Relaxed structures: P6/mmm NbAu2(10-11) on Im-3m Li(110)

3 cells of NbAu2(10-11) on 8 of Li(110), with [01-1-1] along [1-12]; the film is strained by +0.9% and −0.4% in the plane and −0.1% along its normal. The learned potential PET-MAD placed the film on the substrate, for up to three pairs of terminations. DFT then relaxed up to 6 Å on each side of the interface, with the rest of the substrate held and the rest of the film rigid, and the same atoms of each slab alone.

The interface (36 Au, 40 Li and 18 Nb atoms), relaxed in r2SCAN+rVV10:
94
Lattice="0 8.5092 0 -8.0226 -2.8364 0 0 0 38.4" pbc="T T F"
Li -6.026 0.017 7.616
Li -3.017 0.017 7.616
Li -0.009 0.017 7.616
Li -7.028 2.853 7.616
Li -4.02 2.853 7.616
Li -1.012 2.853 7.616
Li -5.023 5.69 7.616
Li -2.014 5.69 7.616
Li -7.015 -1.415 9.977
Li -4.006 -1.415 9.977
Li -8.018 1.421 9.977
Li -5.009 1.421 9.977
Li -2.001 1.421 9.977
Li -6.012 4.258 9.977
Li -3.004 4.258 9.977
Li -0.998 7.094 9.977
Li -6.017 0 12.392
Li -3.009 0 12.392
Li 0 0 12.392
Li -7.02 2.836 12.392
Li -4.011 2.836 12.392
Li -1.003 2.836 12.392
Li -5.014 5.673 12.392
Li -2.006 5.673 12.392
Li -6.922 -1.275 14.534
Li -3.109 4.113 14.535
Li -0.968 7.065 14.677
Li -1.885 1.405 14.843
Li -6.22 4.221 14.812
Li -0.035 4.456 14.812
Li -3.96 6.98 14.842
Li -5.073 1.458 15.319
Li -7.774 -2.612 16.72
Li -2.134 5.361 16.722
Au -7.731 3.34 17.01
Li -2.306 -0.5 17.213
Li -7.807 0.357 17.158
Li -4.947 4.398 17.157
Li -5.301 -1.06 17.292
Li -2.778 2.51 17.293
Li -6.077 2.165 18.555
Au -0.85 1.343 18.679
Au -3.559 6.02 18.678
Au -6.503 -0.219 19.42
Nb -3.699 0.483 19.389
Au -3.972 3.361 19.42
Nb -1.171 4.325 19.355
Nb -6.478 5.329 19.354
Au -1.144 7.186 19.39
Au -7.301 3.03 20.839
Au -4.747 -1.611 21.025
Au -2.074 2.169 21.026
Nb -7.624 -2.421 21.412
Nb -4.932 1.355 21.404
Nb -2.27 5.151 21.412
Au -2.451 -0.4 21.772
Au -7.831 0.567 21.779
Au -5.155 4.351 21.779
Au -0.632 6.823 23.233
Au -6.026 -0.708 23.286
Au -3.352 3.073 23.286
Nb -0.929 1.354 23.71
Nb -6.276 2.305 23.702
Nb -3.597 6.091 23.71
Au -3.774 0.535 24.041
Au -1.099 4.317 24.041
Au -6.448 5.263 24.041
Au -7.298 0.192 25.542
Au -4.624 3.974 25.542
Au -1.95 7.755 25.542
Nb -4.831 -1.552 25.922
Nb -2.157 2.23 25.922
Nb -7.505 3.175 25.922
Au -7.723 -2.345 26.268
Au -5.049 1.437 26.268
Au -2.374 5.219 26.268
Au -3.289 0.192 27.84
Au -0.615 3.974 27.84
Au -5.963 4.92 27.84
Nb -6.149 -0.619 28.215
Nb -3.475 3.163 28.215
Nb -0.801 6.944 28.215
Au -0.986 1.4 28.505
Au -6.335 2.345 28.505
Au -3.661 6.127 28.505
Nb -2.085 -0.651 30.251
Nb -7.434 0.294 30.251
Au -4.652 1.165 30.261
Nb -4.759 4.076 30.251
Au -1.978 4.946 30.261
Au -7.326 5.892 30.261
Au -4.892 -1.503 30.804
Au -2.218 2.278 30.804
Au -7.567 3.224 30.804

The strained slab of P6/mmm NbAu2(10-11) alone (36 Au and 18 Nb atoms), relaxed in r2SCAN+rVV10:
54
Lattice="0 8.5092 0 -8.0226 -2.8364 0 0 0 25.6" pbc="T T F"
Au -0.888 1.331 6.786
Au -6.237 2.277 6.786
Au -3.562 6.059 6.786
Nb -3.858 0.594 7.335
Nb -1.183 4.376 7.335
Nb -6.532 5.321 7.335
Au -6.56 -0.332 7.363
Au -3.885 3.45 7.363
Au -1.211 7.232 7.363
Au -4.836 -1.551 9.041
Au -2.162 2.231 9.041
Au -7.511 3.176 9.041
Nb -7.719 -2.349 9.396
Nb -5.045 1.433 9.396
Nb -2.371 5.215 9.396
Au -2.574 -0.314 9.762
Au -7.922 0.631 9.762
Au -5.248 4.413 9.762
Au -6.135 -0.634 11.286
Au -3.461 3.148 11.286
Au -0.786 6.93 11.286
Nb -1.038 1.435 11.732
Nb -6.386 2.381 11.732
Nb -3.712 6.163 11.732
Au -3.888 0.614 12.046
Au -1.214 4.396 12.046
Au -6.563 5.341 12.046
Au -2.064 -0.675 13.548
Au -7.413 0.27 13.548
Au -4.739 4.052 13.548
Nb -4.946 -1.473 13.928
Nb -2.271 2.309 13.928
Nb -7.62 3.254 13.928
Au -7.837 -2.267 14.274
Au -5.163 1.515 14.274
Au -2.489 5.297 14.274
Au -3.404 0.271 15.845
Au -0.729 4.053 15.845
Au -6.078 4.998 15.845
Nb -6.264 -0.54 16.22
Nb -3.59 3.241 16.22
Nb -0.916 7.023 16.22
Au -1.101 1.479 16.511
Au -6.45 2.424 16.511
Au -3.775 6.206 16.511
Au -7.441 -2.539 18.267
Nb -2.2 -0.572 18.257
Nb -7.548 0.373 18.257
Au -4.767 1.243 18.267
Nb -4.874 4.155 18.257
Au -2.092 5.025 18.267
Au -5.007 -1.425 18.81
Au -2.333 2.357 18.81
Au -7.681 3.303 18.81
